Relaxed surfaces of NbZrAlO6 (P321)

Miller indices refer to the conventional cell with roughly a = 8.5 Å, c = 4.7 Å. A slab's termination, or an adsorbate's site, needn't be the most stable one. Unless it was free, the lattice is the bulk crystal's, which may come from another functional.

A (01-11) slab (9 Al, 9 Nb, 54 O and 9 Zr atoms), relaxed in r2SCAN with the first 34 atoms held:
81
Lattice="8.5318 0 0 -4.2659 8.7272 0 0 0 26.8717" pbc="T T F"
O 5.59 2.93 11.432
O 2.86 2.81 11.508
O 0.155 3.066 11.608
Al 0 4.943 11.621
Nb 5.361 4.943 11.621
O 0.155 6.82 11.634
O 2.86 7.077 11.734
O -2.942 6.957 11.81
Al 4.266 8.237 12.233
Zr -1.23 7.983 12.453
O 4.348 0.869 12.728
O 1.383 0.751 12.793
O 7.188 0.809 12.756
O -1.448 4.924 12.826
O 1.293 4.697 12.968
Nb 1.585 2.619 13.082
O 4.226 4.85 13.143
Zr 2.461 6.179 13.587
O 4.226 7.508 14.031
Nb 5.851 1.012 14.092
O 1.293 7.661 14.206
O -1.448 7.434 14.348
O 0.082 2.762 14.446
O 2.923 2.822 14.418
O 5.649 2.88 14.381
Zr -1.23 4.375 14.721
Al 4.266 4.121 14.94
O 2.86 5.281 15.44
O 5.59 5.401 15.364
O 0.155 5.538 15.54
O 4.421 0.565 15.566
Nb -3.17 7.415 15.553
Al 0 7.415 15.553
O 7.126 0.821 15.666
O 5.007 2.242 6.348
O 0.139 4.127 7.512
O 0.65 0.791 7.58
O 5.867 4.921 7.702
Nb 5.127 3.067 7.832
Al 0.05 2.436 7.9
O 3.47 4.361 7.902
Zr -0.829 5.493 8.543
Al 4.411 5.871 8.476
O 6.932 2.387 8.656
O -2.775 7.106 8.763
O 0.194 7.191 8.775
O 3.003 6.965 8.861
Nb 1.376 0.182 9.245
O 1.134 2.347 9.314
O 4.09 2.272 9.258
Zr 2.514 3.734 9.635
Nb 1.615 7.302 10.049
O 4.297 5.067 10.126
O 1.191 5.175 10.14
O 5.696 0.463 10.417
O -1.427 4.846 10.353
O -0.027 0.269 10.502
O 2.865 0.336 10.46
Zr 7.247 2.012 10.726
Al 4.229 1.599 10.989
O 1.428 0.632 15.774
Al 0.047 1.91 16.114
Zr 3.073 1.532 16.671
O 4.378 3.267 16.698
O -1.245 3.42 16.66
O 1.502 3.085 16.769
O -1.481 7.221 16.772
Nb 1.498 4.936 17.032
O 4.238 7.282 17.038
O 1.125 7.38 17.153
O -0.001 1.292 17.816
Nb 5.858 3.653 17.819
Zr 7.007 0.23 17.891
O 2.858 5.113 18.241
O 3.525 0.532 18.337
O 0.121 5.286 18.346
Zr -0.458 7.233 18.368
Al 4.051 6.34 18.552
O 5.997 2.096 18.702
O 5.547 5.354 18.726
O 3.21 7.67 19.32

A (10-10) slab (6 Al, 6 Nb, 36 O and 6 Zr atoms), relaxed in r2SCAN with the first 22 atoms held:
54
Lattice="4.6444 0 0 0 8.5318 0 0 0 29.1204" pbc="T T F"
O 3.405 7.188 11.71
O 3.413 4.348 11.775
O 1.231 0.082 12.464
O 1.239 2.923 12.53
O 1.239 5.649 12.598
Nb 0 1.585 13.068
Al 2.373 4.266 13.351
Zr 2.322 7.301 13.683
O 3.413 2.86 14.068
O 3.635 0.155 14.232
O 3.413 5.59 14.21
O 1.01 1.293 14.889
O 1.239 4.226 14.925
O 1.01 7.084 15.157
Al 0 0 15.814
Zr 2.322 2.461 15.814
Nb 0 5.361 15.814
O 3.635 7.084 16.471
O 3.635 1.293 16.739
O 3.405 4.226 16.703
O 1.01 0.155 17.396
O 1.231 5.59 17.418
O 1.041 5.43 7.59
O 1.012 8.371 7.569
O 0.798 2.683 7.682
Zr 2.126 6.769 8.399
Nb 0.19 1.159 8.547
Al 0.088 4.204 8.474
O 3.506 2.863 8.988
O 3.32 0.009 9.221
O 3.615 5.572 9.26
O 1.243 1.318 10.119
O 0.942 4.334 10.093
O 1.231 7.094 10.176
Zr 2.391 3.057 10.562
Al 2.348 8.517 10.866
Nb 4.625 5.83 11.153
O 3.424 1.39 11.616
O 1.24 2.884 17.56
Zr 2.331 7.298 17.989
Al 2.297 4.268 18.279
Nb 0.076 1.56 18.529
O 3.506 5.653 18.947
O 3.38 2.894 19.07
O 3.477 0.051 19.19
O 1.465 4.384 19.952
O 1.464 7.153 20.048
O 0.987 1.695 20.07
Nb 0.008 5.697 20.417
Al 2.778 8.175 20.826
Zr 2.61 2.883 20.956
O 3.992 4.25 21.507
O 3.838 6.951 21.511
O 2.877 1.13 21.728

A (02-21) slab (12 Al, 12 Nb, 72 O and 12 Zr atoms), relaxed in r2SCAN with the first 47 atoms held:
108
Lattice="8.5318 0 0 -4.2659 11.8691 0 0 0 27.1705" pbc="T T F"
Nb 1.585 1.925 11.397
O 0.155 9.045 11.53
O 2.86 9.32 11.54
O 4.348 0.157 11.643
Al 4.266 10.58 11.626
O 1.383 0.067 11.743
O 7.188 0.11 11.689
O -2.942 9.232 11.651
Zr -1.23 10.413 11.918
Al 0 7.269 12.14
Nb 5.361 7.269 12.14
Zr -1.23 4.125 12.362
O 5.649 2.603 12.536
O 0.082 2.513 12.637
O 2.923 2.56 12.59
O 5.59 5.307 12.629
Al 4.266 3.958 12.653
O 2.86 5.219 12.739
O 0.155 5.494 12.749
Nb 5.851 0.744 12.882
O -1.448 7.651 13.282
O 1.293 7.484 13.492
O 4.226 7.686 13.607
Zr 2.461 9.087 13.585
O 4.226 10.488 13.564
O 1.293 10.69 13.678
O -1.448 10.523 13.888
Nb 1.585 5.56 14.288
O 4.421 0.81 14.421
O 7.126 1.086 14.431
O 1.324 0.997 14.542
Al 0 2.346 14.518
O 4.348 3.792 14.534
O -1.343 3.744 14.58
O 1.383 3.702 14.634
Zr 3.036 2.179 14.809
Nb -3.17 10.904 15.031
Al 0 10.904 15.031
Zr -1.23 7.76 15.253
O 5.649 6.238 15.428
O 0.082 6.148 15.528
O 2.923 6.195 15.481
Al 4.266 7.593 15.544
O -2.942 8.942 15.52
O 2.86 8.854 15.631
O 0.155 9.129 15.641
Nb 5.851 4.379 15.773
O -4.06 11.666 7.62
O 5.258 3.453 7.735
O -3.127 8.724 8.267
O 0.196 5.028 8.44
O 5.924 6.215 8.544
Nb -2.953 10.533 8.545
O 0.12 8.4 8.736
O 3.534 5.56 8.788
Al 4.411 7.257 8.835
O 2.901 8.203 8.834
Nb 5.2 4.428 9.131
Zr -0.672 6.66 9.136
Zr 7.239 0.407 9.235
O 5.542 1.341 9.314
O 1.593 10.703 9.372
O -1.308 11.042 9.442
Al -0.036 3.652 9.457
O -0.023 1.91 9.695
Al 4.078 0.585 9.883
Nb 1.592 8.936 9.885
O 4.321 10.74 9.877
O 2.747 1.741 9.964
O 6.95 4.132 10.248
Zr 2.556 5.407 10.618
O 1.129 6.875 10.65
O 1.226 3.886 10.669
O 4.288 6.966 10.662
O 4.157 4.045 10.778
O -1.452 6.88 10.987
O -1.448 11.296 16.169
O -0.107 2.216 16.408
Zr 6.824 0.834 16.539
O 4.306 11.149 16.522
O 1.131 11.268 16.514
O 5.683 2.499 16.661
O 2.51 2.117 16.901
O -1.394 4.774 17.305
Al -0.004 6.234 17.317
O 4.376 7.325 17.306
Nb 1.574 9.258 17.254
O -1.389 7.406 17.397
O 4.232 4.37 17.453
O 1.438 7.417 17.558
Nb 0.938 1.767 17.961
Zr 3.002 5.911 17.992
Zr -0.69 11.519 18.025
Al 4.863 2.856 18.233
O 7.78 0.622 18.331
O 1.009 5.2 18.346
O 2.928 9.842 18.336
Al 4.444 10.753 18.35
O 0.167 9.799 18.446
O 1.626 0.008 18.652
O 4.392 1.254 18.716
Nb 5.659 7.455 18.773
O -3.096 9.285 19.006
O 0.564 2.875 19.339
Zr -0.948 4.422 19.267
O 6.014 3.383 19.43
O 4.131 6.461 19.524
O -1.614 6.285 19.726

A (12-31) slab (15 Al, 15 Nb, 90 O and 15 Zr atoms), relaxed in r2SCAN with the first 52 atoms held:
135
Lattice="9.714 0 0 -0.6944 12.5933 0 0 0 28.0288" pbc="T T F"
O 1.974 0.086 11.703
Zr 8.544 5.908 11.865
Al 2.612 1.894 11.999
O 3.278 3.65 12.211
O -0.137 7.883 12.199
O 6.212 12.087 12.287
O 4.369 1.182 12.412
Al 5.273 6.607 12.372
O 7.196 9.614 12.395
O 0.899 5.299 12.522
Nb 8.886 2.306 12.647
Zr 5.303 3.228 12.556
Al 7.934 11.319 12.745
O 3.519 6.379 13.018
Nb 4.445 12.135 12.986
O 9.301 0.509 13.107
O 5.892 5.02 13.176
O 6.977 2.245 13.349
O 2.264 9.017 13.307
O -0.12 10.588 13.275
O 2.187 1.741 13.834
Nb 0.268 8.682 13.876
O 4.671 10.235 13.858
Zr 0.862 12.335 13.891
O 8.374 5.814 13.953
O 5.926 7.282 14.004
O 2.706 11.616 14.048
O 9.468 3.389 14.097
Zr 6.324 9.211 14.259
Al 0.392 5.197 14.392
O 1.057 6.954 14.604
O 7.357 11.186 14.592
O 4.686 2.797 14.68
O 5.67 0.324 14.788
O 2.148 4.485 14.806
Al 3.052 9.91 14.765
Zr 3.082 6.532 14.949
O 8.392 8.603 14.916
Nb 6.665 5.609 15.04
Al 6.407 2.029 15.138
Nb 2.918 2.844 15.38
O 1.298 9.682 15.411
O 7.08 3.812 15.5
O 3.671 8.323 15.57
O 8.067 1.298 15.669
O 4.756 5.548 15.742
O 0.043 12.32 15.7
O -0.034 5.044 16.227
O 3.145 0.945 16.252
Zr 9.049 3.045 16.284
O 6.153 9.117 16.347
Nb 7.761 11.986 16.269
O 0.888 5.555 7.436
O 4.569 2.272 7.595
O 1.905 3.048 7.762
Al 2.417 4.701 8.038
O 4.005 5.391 8.026
O 7.407 5.331 8.333
Nb 9.236 5.182 8.598
O 7.019 1.693 8.834
O 9.144 3.364 9.11
Zr 5.504 5.927 9.15
O 5.849 7.815 9.086
O 2.016 11.929 9.149
O 0.222 0.383 9.183
Nb 4.963 1.826 9.181
Zr 1.242 2.18 9.33
O 3.58 9.551 9.53
O 4.738 12.529 9.455
O 6.361 10.539 9.721
Al 3.568 11.251 9.704
O 1.918 4.655 9.808
O 8.444 8.675 9.918
Zr 6.942 12.504 9.906
Al 7.589 2.919 10.022
O -0.247 6.373 10.016
O 3.181 1.965 10.139
Nb 0.59 11.627 10.335
O 5.805 3.295 10.402
Al 0.347 8.137 10.508
Nb 6.696 8.89 10.472
O 1.047 9.784 10.582
O 2.023 7.298 10.792
O 4.426 5.741 10.865
O 8.005 1.534 11.05
O 8.442 11.523 10.99
O 6.847 6.666 11.267
O 8.174 3.984 11.438
Zr 3.175 8.975 11.359
O 0.853 2.436 11.485
Nb 2.492 5.407 11.469
O 3.594 11.129 11.521
O 5.023 8.306 11.69
O 1.171 2.357 16.417
O 3.658 10.639 16.429
O 7.331 6.659 16.467
Zr 4.165 12.561 16.636
Al 7.847 8.568 16.91
O 5.742 1.944 17.094
O 2.489 6.13 17.057
O 8.609 10.294 17.079
Al 1.423 0.666 17.177
O 3.328 3.615 17.152
Zr 1.02 9.914 17.33
O 6.201 11.881 17.308
O 0.078 7.951 17.409
Al 4.193 5.347 17.503
Nb 4.4 8.873 17.518
O 5.921 4.634 17.624
Nb 0.647 6.156 17.629
O 9.391 0.47 17.769
O 4.818 7.037 18.032
O 2.586 8.919 18.12
O 1.489 11.777 18.11
O 8.509 3.087 18.159
Zr 6.787 6.311 18.621
O 7.407 8.108 18.589
Nb 5.7 3.09 18.78
O 8.807 5.736 18.806
O 4.213 12.276 18.825
O 1.742 1.509 18.882
O 5.186 9.846 18.864
Zr 2.508 3.444 19.032
O 1.322 5.005 19.049
Al 5.827 11.473 19.045
O 4.126 4.589 19.255
Nb 3.216 0.29 19.537
Zr 8.674 1.252 19.531
O 4.092 2.123 19.635
Al 8.604 4.134 19.629
O 6.78 1.904 19.684
O 6.879 4.517 19.895
O 7.118 12.1 19.988
O 9.4 2.868 20.533
O 2.202 12.314 21.111

A (11-20) slab (9 Al, 9 Nb, 54 O and 9 Zr atoms), relaxed in r2SCAN with the first 36 atoms held:
81
Lattice="4.6444 0 0 0 14.7775 0 0 0 27.9922" pbc="T T F"
O 1.01 1.582 11.766
O 3.413 3.35 11.839
O 1.231 11.427 11.839
O 3.635 13.195 11.766
Al 0 0 11.921
Al 2.373 4.926 11.921
Al 2.272 9.852 11.921
O 1.239 6.5 11.96
O 3.405 8.278 11.96
Zr 2.322 2.131 13.151
Zr 2.322 12.647 13.151
O 1.239 4.104 13.264
O 3.413 5.643 13.326
O 1.231 9.135 13.326
O 3.405 10.673 13.264
O 3.635 0.657 13.368
O 1.01 14.12 13.368
Zr 2.322 7.389 13.726
Nb 0 4.643 14.601
Nb 0 10.134 14.601
O 3.405 3.216 14.804
O 1.239 11.562 14.804
O 1.231 1.604 14.863
O 1.01 6.464 14.894
O 3.635 8.314 14.894
O 3.413 13.173 14.863
Nb 0 0 15.091
O 3.635 5.806 16.032
O 1.01 8.971 16.032
O 1.231 4.039 16.105
O 3.413 10.739 16.105
O 3.405 0.889 16.226
Al 2.272 2.463 16.187
Al 0 7.389 16.187
Al 2.373 12.315 16.187
O 1.239 13.889 16.226
O 3.535 6.127 7.43
O 1.109 8.651 7.43
Al 0 7.389 7.918
Zr 2.591 5.214 8.878
Zr 2.053 9.564 8.878
O 3.591 3.442 8.959
O 1.053 11.336 8.959
O 1.093 1.579 9.057
O 0.976 6.524 9.141
O 3.668 8.253 9.141
O 3.552 13.199 9.057
Zr 2.322 0 9.551
Nb 0.096 2.712 10.264
Nb 4.548 12.065 10.264
O 1.315 4.151 10.473
O 3.329 10.626 10.473
O 3.401 5.84 10.588
O 1.243 8.938 10.588
O 3.59 0.923 10.656
O 1.054 13.854 10.656
Nb 0 7.389 10.855
Zr 2.247 5.3 17.342
Zr 2.397 9.478 17.342
O 3.387 3.368 17.467
O 1.257 11.41 17.467
O 0.979 6.738 17.643
O 3.666 8.04 17.643
O 1.262 1.74 17.67
O 3.382 13.038 17.67
Zr 2.322 0 18.06
Nb 4.391 2.772 18.881
Nb 0.254 12.006 18.881
O 1.221 4.126 18.982
O 3.423 10.652 18.982
O 3.314 5.92 19.107
O 1.331 8.858 19.107
O 3.66 1.064 19.172
O 0.984 13.714 19.172
Nb 0 7.389 19.463
Al 2.262 4.939 20.149
Al 2.382 9.839 20.149
O 3.47 3.613 20.342
O 1.175 11.165 20.342
O 1.08 6.286 20.556
O 3.564 8.492 20.556

A (11-21) slab (12 Al, 12 Nb, 72 O and 12 Zr atoms), relaxed in r2SCAN with the first 43 atoms held:
108
Lattice="9.714 0 0 -1.5262 9.5934 0 0 0 27.3633" pbc="T T F"
Al 7.053 0.676 11.406
Al -0.392 7.129 11.474
O 2.567 1.996 11.618
O 8.815 5.269 11.697
O 4.958 8.498 11.737
Nb 7.226 4.237 11.843
Nb 3.049 7.802 11.843
O 1.34 6.731 12.118
O 8.775 0.269 12.202
Nb 0.828 0.97 12.204
O 5.23 3.69 12.214
Zr 4.411 1.886 12.346
Zr 1.17 4.653 12.346
O 6.195 5.834 12.742
Zr 6.632 7.77 12.769
O 2.467 9.318 12.831
O 0.297 2.819 12.869
Al 4.441 5.203 13.011
O 6.381 1.153 13.162
O -1.057 7.454 13.213
O 2.823 4.319 13.394
O 3.788 6.876 13.58
O 7.614 3.761 13.784
O 1.598 0.504 13.878
O 3.781 1.958 14.345
O 0.137 5.113 14.296
Al -0.44 3.278 14.547
O 6.043 8.505 14.517
Al 3.355 0.137 14.616
O 4.788 4.598 14.76
O 1.322 7.871 14.839
O 8.705 1.507 14.879
Nb 6.796 0.81 14.985
Nb -0.268 6.838 14.985
O 1.282 2.871 15.343
Nb 3.049 3.572 15.346
O 3.561 9.332 15.259
O 7.45 6.292 15.355
Zr 6.632 4.488 15.488
Zr 3.39 7.255 15.488
Zr 0.665 0.779 15.911
O -1.298 8.435 15.883
O 6.214 2.327 15.972
O 1.492 8.045 7.666
O 5.611 4.864 7.81
O 3.66 9.546 7.946
O 7.563 6.753 8.103
O 1.353 3.318 8.235
O 6.613 2.332 8.349
O 2.699 5.908 8.41
Al 3.127 7.854 8.41
O 8.109 9.394 8.406
Al 7.199 5.045 8.478
O 8.731 4.171 8.566
Nb 0.974 5.077 8.785
O 4.917 7.393 8.847
Nb 5.036 1.519 8.857
O 2.882 1.009 8.977
Zr 0.373 8.846 8.987
Zr 8.647 1.991 9.098
Nb 6.75 8.07 9.118
O 3.922 3.185 9.415
Zr 4.475 5.175 9.35
O 7.637 0.32 9.728
Al 2.189 2.517 9.74
O 0.181 6.625 9.716
O 2.551 8.206 10.094
O 6.509 4.971 10.167
O 0.512 1.83 10.276
O 1.604 4.307 10.409
O 5.382 1.124 10.686
O 7.499 7.546 10.75
O 7.659 2.534 11.007
O -0.054 8.979 11.146
O 3.866 5.921 11.301
O 2.563 5.466 16.01
Al 6.734 7.812 16.181
O 2.734 0.511 16.319
O 8.602 3.728 16.342
O 5.072 6.904 16.537
O 6.041 9.442 16.778
O 0.139 6.449 16.878
O 3.688 3.023 17.04
O 6.025 4.522 17.531
O 2.443 7.772 17.458
O 0.141 1.439 17.635
Al 1.816 5.937 17.734
O 1.244 4.19 17.846
O 7.076 7.153 17.926
Nb 1.974 9.548 17.944
Al 5.665 2.741 18.031
O 5.181 0.786 18.239
Nb 9.131 3.445 18.246
Nb 5.244 6.251 18.321
O 3.512 5.499 18.5
O 7.371 2.233 18.59
O 0.139 8.881 18.617
Zr 7.408 0.133 18.736
Zr -0.65 6.959 18.685
Zr 2.786 3.344 18.996
O 8.459 4.92 19.056
Al 0.813 0.884 19.221
O 2.666 1.305 19.158
O 1.046 6.37 19.311
O 4.986 7.839 19.274
O 4.66 3.226 19.451
O 0.608 2.651 19.714
O 9.059 0.009 19.755

A (10-10) slab (6 Al, 6 Nb, 36 O and 6 Zr atoms), relaxed in r2SCAN:
54
Lattice="4.6444 0 0 0 8.5318 0 0 0 29.0889" pbc="T T F"
O 1.826 1.412 7.441
O 0.976 4.419 7.441
O 1.055 7.252 7.623
Nb 0.109 5.856 8.284
Al 2.171 0 8.412
Zr 2.102 3.014 8.484
O 3.245 7.118 8.936
O 3.531 4.354 9.206
O 3.447 1.304 9.317
O 0.947 5.611 9.956
O 1.209 8.506 9.985
O 0.991 2.84 10.118
Nb 4.563 1.13 10.809
Al 4.553 4.215 10.816
Zr 2.354 6.799 10.884
O 3.651 2.799 11.572
O 3.605 5.546 11.731
O 3.391 8.454 11.744
O 0.98 4.418 12.391
O 1.25 1.323 12.48
O 1.222 7.114 12.583
Zr 2.256 3.013 12.984
Al 2.253 8.528 13.324
Nb 4.638 5.81 13.596
O 3.411 1.363 14.089
O 3.401 7.174 14.124
O 3.414 4.335 14.184
O 1.231 0.069 14.905
O 1.244 2.908 14.965
O 1.234 5.628 15
Nb 0.006 1.544 15.493
Al 2.391 4.262 15.765
Zr 2.388 7.279 16.105
O 3.422 2.848 16.506
O 3.394 5.589 16.609
O 3.664 0.153 16.698
O 1.254 4.188 17.345
O 1.039 1.281 17.358
O 0.994 7.065 17.517
Zr 2.29 2.533 18.205
Nb 0.082 5.396 18.28
Al 0.091 8.481 18.273
O 3.653 7.106 18.971
O 3.697 1.345 19.132
O 3.435 4.24 19.104
O 1.197 5.57 19.772
O 1.113 0.088 19.883
O 1.399 2.852 20.153
Zr 2.542 7.28 20.605
Al 2.474 4.266 20.677
Nb 4.535 1.59 20.805
O 3.589 2.986 21.466
O 3.668 0.153 21.648
O 2.819 5.678 21.648

A (21-30) slab (12 Al, 12 Nb, 72 O and 12 Zr atoms), relaxed in r2SCAN with the first 41 atoms held:
108
Lattice="4.6444 0 0 0 22.5731 0 0 0 26.0523" pbc="T T F"
O 3.413 7.419 11.058
Zr 2.322 9.209 11.12
O 3.413 15.104 11.143
Nb 0 16.723 11.064
O 1.239 5.897 11.287
O 1.231 20.88 11.297
O 1.239 13.511 11.39
Zr 2.322 3.937 11.549
Nb 0 12.071 11.461
Al 2.272 19.348 11.675
O 3.635 2.531 12.041
O 3.405 17.81 12.011
O 3.635 10.338 12.092
O 1.01 1.241 12.29
O 1.239 16.065 12.347
O 1.01 8.521 12.442
Zr 2.322 22.325 12.355
Nb 0 6.678 12.499
Al 2.373 14.511 12.606
O 3.413 12.948 12.823
O 3.405 20.409 12.839
O 3.405 5.315 12.967
O 1.01 11.199 13.085
O 1.231 18.91 13.19
O 1.231 3.744 13.33
Al 0 9.674 13.536
O 3.635 8.091 13.683
O 3.413 0.593 13.936
Nb 0 2.212 13.857
O 3.413 15.481 13.85
Zr 2.322 17.271 13.913
O 1.231 6.369 14.089
O 1.239 13.959 14.08
O 1.239 21.573 14.182
Zr 2.322 11.999 14.342
Nb 0 20.133 14.254
Al 2.272 4.837 14.467
O 3.405 3.299 14.804
O 3.635 10.593 14.834
O 3.635 18.4 14.885
O 1.01 9.303 15.082
O 1.046 17.308 7.337
O 1.004 2.63 7.63
O 0.832 9.742 7.583
O 3.51 14.878 7.955
Al 4.592 16.191 8.138
O 3.566 22.098 8.24
O 3.512 7.158 8.267
O 1.597 12.609 8.337
Zr 2.328 1.049 8.393
O 1.058 20.203 8.493
O 1.245 5.327 8.617
Al 1.717 10.942 8.65
Nb 4.509 8.637 8.697
Zr 1.938 18.305 8.734
Nb 0.193 3.889 8.786
O 3.681 17.367 9.15
O 3.126 9.865 9.167
O 3.514 2.244 9.349
Zr 2.409 14.09 9.362
O 1.033 15.774 9.509
O 1.048 0.475 9.687
Al 2.417 6.425 9.658
O 1.3 7.892 9.663
Nb 4.594 21.113 9.655
O 3.37 4.838 9.918
O 3.586 12.485 10.061
O 3.332 19.86 10.133
O 0.973 3.099 10.321
O 0.975 10.581 10.262
O 1.214 18.273 10.586
Al 4.596 1.532 10.776
O 3.621 0.022 10.914
Zr 2.282 7.864 15.073
O 1.149 1.52 15.231
O 0.993 16.649 15.227
Al 2.346 0.023 15.336
Nb 0.012 14.743 15.29
O 3.358 5.944 15.578
O 3.572 21.153 15.628
O 3.436 13.336 15.74
O 1.239 4.37 16.043
O 0.95 19.288 16.112
O 1.347 11.756 16.286
O 3.569 16.095 16.366
O 3.31 1.102 16.526
Al 0.024 17.608 16.537
O 3.321 8.671 16.681
Nb 0.045 10.314 16.75
O 1.206 14.43 16.767
O 1.444 21.858 16.788
Zr 2.181 2.853 16.857
O 1.169 6.926 16.967
Zr 2.623 19.955 17.017
Nb 4.301 5.714 17.13
Al 2.471 12.912 17.258
Nb 0.02 0.208 17.511
O 3.571 11.422 17.632
O 3.349 18.354 17.642
O 3.64 3.991 17.673
Al 2.217 8.03 17.906
Zr 2.367 15.793 17.909
O 0.834 16.946 18.017
O 0.982 1.719 18.139
O 1.066 9.378 18.062
O 3.374 6.717 18.412
O 3.764 21.499 18.417
O 2.785 13.998 18.607
